Relaxed surfaces of ZrO2 (P42/nmc)

Miller indices refer to the conventional cell with roughly a = 3.6 Å, c = 5.2 Å. A slab's termination, or an adsorbate's site, needn't be the most stable one. Unless it was free, the lattice is the bulk crystal's, which may come from another functional.

A (001) slab with F added as an adsorbate (1 F, 32 O and 16 Zr atoms, net moment 1 μB), relaxed in r2SCAN with the first 24 atoms held:
49
Lattice="7.2029 0 0 0 7.2029 0 0 0 24.8997" pbc="T T F"
O 2.701 2.701 6.283
O 6.303 2.701 6.283
O 2.701 6.303 6.283
O 6.303 6.303 6.283
Zr 0.9 2.701 7.215
Zr 4.502 2.701 7.215
Zr 0.9 6.303 7.215
Zr 4.502 6.303 7.215
O 0.9 0.9 8.138
O 4.502 0.9 8.138
O 0.9 4.502 8.138
O 4.502 4.502 8.138
O 2.701 2.701 8.916
O 6.303 2.701 8.916
O 2.701 6.303 8.916
O 6.303 6.303 8.916
Zr 2.701 0.9 9.874
Zr 6.303 0.9 9.874
Zr 2.701 4.502 9.874
Zr 6.303 4.502 9.874
O 0.9 0.9 10.847
O 4.502 0.9 10.847
O 0.9 4.502 10.847
O 4.502 4.502 10.847
O 2.697 2.698 11.528
O 2.687 6.307 11.548
O 6.31 6.298 11.465
O 6.303 2.702 11.576
Zr 0.906 2.72 12.537
Zr 4.497 2.721 12.542
Zr 0.872 6.283 12.514
Zr 4.529 6.266 12.466
O 4.399 4.513 13.436
O 0.877 0.904 13.522
O 4.472 0.87 13.517
O 0.846 4.501 13.483
O 6.241 6.272 14.038
O 2.712 2.703 14.132
O 2.654 6.287 14.248
O 6.213 2.706 14.36
Zr 2.774 0.911 15.038
Zr 6.085 0.789 15.16
Zr 2.779 4.47 15.157
Zr 6.392 4.587 15.278
O 0.881 1.116 15.881
O 1.021 4.362 16.106
O 4.513 4.412 16.09
O 4.357 0.991 16.15
F 6.39 6.404 16.524

A (001) slab (32 O and 16 Zr atoms), relaxed in r2SCAN with the first 24 atoms held:
48
Lattice="7.2029 0 0 0 7.2029 0 0 0 24.8997" pbc="T T F"
O 2.701 2.701 6.283
O 6.303 2.701 6.283
O 2.701 6.303 6.283
O 6.303 6.303 6.283
Zr 0.9 2.701 7.215
Zr 4.502 2.701 7.215
Zr 0.9 6.303 7.215
Zr 4.502 6.303 7.215
O 0.9 0.9 8.138
O 4.502 0.9 8.138
O 0.9 4.502 8.138
O 4.502 4.502 8.138
O 2.701 2.701 8.916
O 6.303 2.701 8.916
O 2.701 6.303 8.916
O 6.303 6.303 8.916
Zr 2.701 0.9 9.874
Zr 6.303 0.9 9.874
Zr 2.701 4.502 9.874
Zr 6.303 4.502 9.874
O 0.9 0.9 10.847
O 4.502 0.9 10.847
O 0.9 4.502 10.847
O 4.502 4.502 10.847
O 6.315 2.702 11.55
O 2.713 6.303 11.55
O 2.714 2.702 11.551
O 6.315 6.303 11.551
Zr 0.894 2.697 12.518
Zr 4.496 2.697 12.52
Zr 0.895 6.31 12.52
Zr 4.496 6.31 12.518
O 1.184 0.903 13.457
O 4.787 0.901 13.456
O 1.002 4.502 13.458
O 4.603 4.504 13.458
O 2.964 2.702 14.306
O 6.561 2.702 14.305
O 2.96 6.305 14.304
O 6.565 6.305 14.306
Zr 2.636 0.902 15.202
Zr 6.237 0.902 15.202
Zr 3.246 4.504 15.223
Zr 6.848 4.503 15.223
O 0.873 0.904 16.13
O 4.474 0.9 16.13
O 1.411 4.503 16.14
O 5.012 4.505 16.141

A (001) slab (32 O and 16 Zr atoms), relaxed in HSE06+D4 with the first 24 atoms held:
48
Lattice="7.2029 0 0 0 7.2029 0 0 0 24.8997" pbc="T T F"
O 2.701 2.701 6.283
O 6.303 2.701 6.283
O 2.701 6.303 6.283
O 6.303 6.303 6.283
Zr 0.9 2.701 7.215
Zr 4.502 2.701 7.215
Zr 0.9 6.303 7.215
Zr 4.502 6.303 7.215
O 0.9 0.9 8.138
O 4.502 0.9 8.138
O 0.9 4.502 8.138
O 4.502 4.502 8.138
O 2.701 2.701 8.916
O 6.303 2.701 8.916
O 2.701 6.303 8.916
O 6.303 6.303 8.916
Zr 2.701 0.9 9.874
Zr 6.303 0.9 9.874
Zr 2.701 4.502 9.874
Zr 6.303 4.502 9.874
O 0.9 0.9 10.847
O 4.502 0.9 10.847
O 0.9 4.502 10.847
O 4.502 4.502 10.847
O 2.726 2.702 11.523
O 6.327 2.702 11.524
O 2.726 6.302 11.524
O 6.327 6.302 11.523
Zr 0.901 2.692 12.48
Zr 4.502 2.692 12.48
Zr 0.901 6.313 12.48
Zr 4.502 6.313 12.48
O 1.295 0.901 13.396
O 4.897 0.901 13.396
O 1.069 4.503 13.399
O 4.67 4.502 13.399
O 3.094 2.699 14.275
O 6.696 2.699 14.276
O 3.094 6.306 14.276
O 6.695 6.306 14.275
Zr 2.705 0.901 15.141
Zr 6.306 0.901 15.141
Zr 3.409 4.502 15.174
Zr 7.011 4.503 15.174
O 0.956 0.902 16.055
O 4.557 0.901 16.055
O 1.566 4.502 16.07
O 5.167 4.503 16.07
